Relaxed point defects in Sr3Ga2P4 (C2/c)

Each is one defect in a periodic cell, named by the atoms that it adds and removes. Nearby atoms may have rearranged, and its site needn't be the most stable one. Unless it was free, the lattice is the bulk crystal's, which may come from another functional.

Ga in place of one Sr atom (Ga13P24Sr17, charge +1), loosely relaxed in r2SCAN+rVV10:
54
Lattice="0 -10.1873 0 -6.5832 -5.0937 -6.6479 13.1512 0 -6.5642" pbc="T T T"
Ga 6.667 -4.737 -11.659
P 8.458 -5.824 -10.5
P 2.123 -11.019 -10.41
Ga 3.916 -6.373 -10.414
Sr 1.641 -13.953 -10.152
Sr 8.162 -8.873 -10.111
P 1.615 -6.894 -10.083
P 8.147 -11.942 -10.029
Sr 5.08 -11.59 -9.866
P 5.044 -8.399 -9.741
P 4.618 -4.285 -9.565
Ga 9.197 -3.791 -9.365
Ga 2.724 -8.99 -9.341
Sr -0.01 -11.186 -8.28
Sr 6.575 -6.075 -8.219
Ga -2.721 -9.004 -7.223
Ga 3.994 -3.846 -7.216
P 2.09 -9.337 -7.094
Ga 10.539 -8.874 -7.102
P 8.663 -4.196 -7.096
P -4.657 -14.493 -6.957
Sr 1.619 -6.39 -6.853
Sr 8.223 -11.442 -6.83
P -5.038 -8.421 -6.806
P 1.643 -3.277 -6.819
Sr -5.078 -11.587 -6.712
P 8.2 -8.36 -6.711
P 5.053 -11.971 -6.483
P -1.614 -6.898 -6.507
P 11.578 -6.819 -6.463
Sr 4.977 -8.874 -6.369
Sr -1.644 -3.771 -6.383
Sr 11.562 -3.765 -6.333
Ga 2.722 -11.404 -6.074
P -2.121 -11.033 -6.142
Ga -3.907 -6.41 -6.141
P 4.504 -5.93 -6.115
Ga 9.279 -6.263 -6.036
P 11.32 -0.698 -5.96
Sr -0.026 -9.173 -4.989
Sr 6.609 -4.083 -4.929
Ga -2.706 -11.367 -3.877
P 2.073 -11.013 -3.784
Ga 3.848 -6.313 -3.843
Sr 1.595 -3.786 -3.526
P 1.508 -6.879 -3.429
P -1.613 -3.269 -3.178
P 4.911 -8.374 -3.051
Sr -1.65 -6.353 -3.08
Sr 4.967 -1.297 -3.087
P -2.092 -9.303 -2.816
P 4.48 -4.254 -2.825
Ga 2.565 -8.929 -2.703
Sr -0.015 -1.009 -1.722

P in place of one Ga atom (Ga23P49Sr36, charge +2), relaxed in r2SCAN+rVV10:
108
Lattice="-13.1563 0 -0.0558 0.0102 0 13.24 -6.5782 15.281 -0.0279" pbc="T T T"
Sr -8.166 1.309 0.143
P -8.14 8.379 0.133
P -14.703 13.49 0.117
P -1.545 3.295 0.178
Sr -14.759 6.406 0.198
Sr -8.182 11.493 0.224
P -15.235 9.349 0.428
P -8.642 14.436 0.443
Ga -3.888 3.866 0.538
P -8.676 4.238 0.464
Ga -10.466 8.953 0.507
Ga -16.994 14.111 0.461
Sr -13.185 1.009 1.565
Sr -6.572 6.119 1.624
Sr -13.127 11.178 1.588
Ga -9.258 3.895 2.704
Ga -15.827 8.932 2.682
Ga -9.24 14.026 2.703
P -4.527 4.233 2.796
P -11.064 9.338 2.774
P -17.584 14.581 2.817
Sr -4.899 1.274 3.032
Sr -11.548 6.427 3.019
P -5.002 8.377 3.135
Sr -4.95 11.477 3.081
P -11.565 13.462 3.097
P -11.509 3.072 3.236
P -14.723 6.863 3.405
P -8.13 11.974 3.426
P -8.353 1.741 3.463
Sr -8.184 8.866 3.532
Sr -14.669 13.893 3.505
Sr -1.666 3.76 3.585
P -15.227 11 3.725
P -2.064 0.813 3.795
P -10.472 1.189 3.834
P -8.676 5.908 3.776
Ga -3.904 6.306 3.844
Ga -10.465 11.398 3.823
Sr -13.158 9.152 4.918
Sr -6.583 4.073 4.96
Sr -6.648 14.212 4.954
P -11.02 0.837 5.926
Ga -15.809 11.381 5.991
Ga -2.686 1.214 6.059
P -4.502 5.911 6.104
Ga -9.256 6.306 6.053
P -11.069 11.01 6.077
Sr -4.958 8.85 6.343
P -18.149 11.979 6.338
Sr -11.52 13.952 6.32
P -5.02 1.787 6.417
Sr -11.542 3.83 6.419
P -11.586 6.881 6.412
P -8.141 8.368 6.736
P -14.69 13.466 6.683
P -1.571 3.282 6.763
Sr -14.778 6.401 6.826
Sr -8.152 1.298 6.948
Sr -8.204 11.475 6.869
Ga -17 14 7.002
Ga -3.9 3.856 7.15
P -8.65 4.239 7.096
Ga -10.465 8.95 7.116
P -15.233 9.346 7.068
P -8.658 14.441 7.096
Sr -13.185 1.033 8.193
Sr -13.145 11.198 8.233
Sr -6.572 6.114 8.259
P -17.638 14.487 9.238
Ga -15.829 8.956 9.336
Ga -9.233 3.865 9.365
P -4.49 4.252 9.412
P -11.057 9.351 9.38
Ga -9.241 14.045 9.368
Sr -11.526 6.421 9.624
Sr -4.941 11.494 9.596
Sr -4.926 1.304 9.656
P -11.578 3.278 9.678
P -11.571 13.474 9.725
P -5.003 8.387 9.761
P -14.712 6.891 10.025
P -8.122 1.796 10.082
P -8.117 11.982 10.058
Sr -14.761 13.957 10.127
Sr -1.623 3.786 10.194
Sr -8.185 8.87 10.166
P -2.048 0.835 10.424
Ga -10.458 1.225 10.394
P -8.652 5.916 10.414
P -15.242 11.026 10.385
Ga -10.457 11.408 10.431
Ga -3.885 6.319 10.462
Sr -13.139 9.158 11.525
Sr -6.538 14.253 11.528
Sr -6.547 4.081 11.564
P -11.06 0.849 12.675
Ga -2.658 1.226 12.685
P -4.471 5.927 12.731
Ga -9.249 6.324 12.674
P -11.05 11.011 12.693
Ga -15.824 11.423 12.657
Sr -11.524 3.789 12.811
Sr -11.511 13.956 12.924
Sr -4.947 8.882 12.964
P -4.984 1.797 13.071
P -11.576 6.876 13.056
P -18.13 12.056 13.108
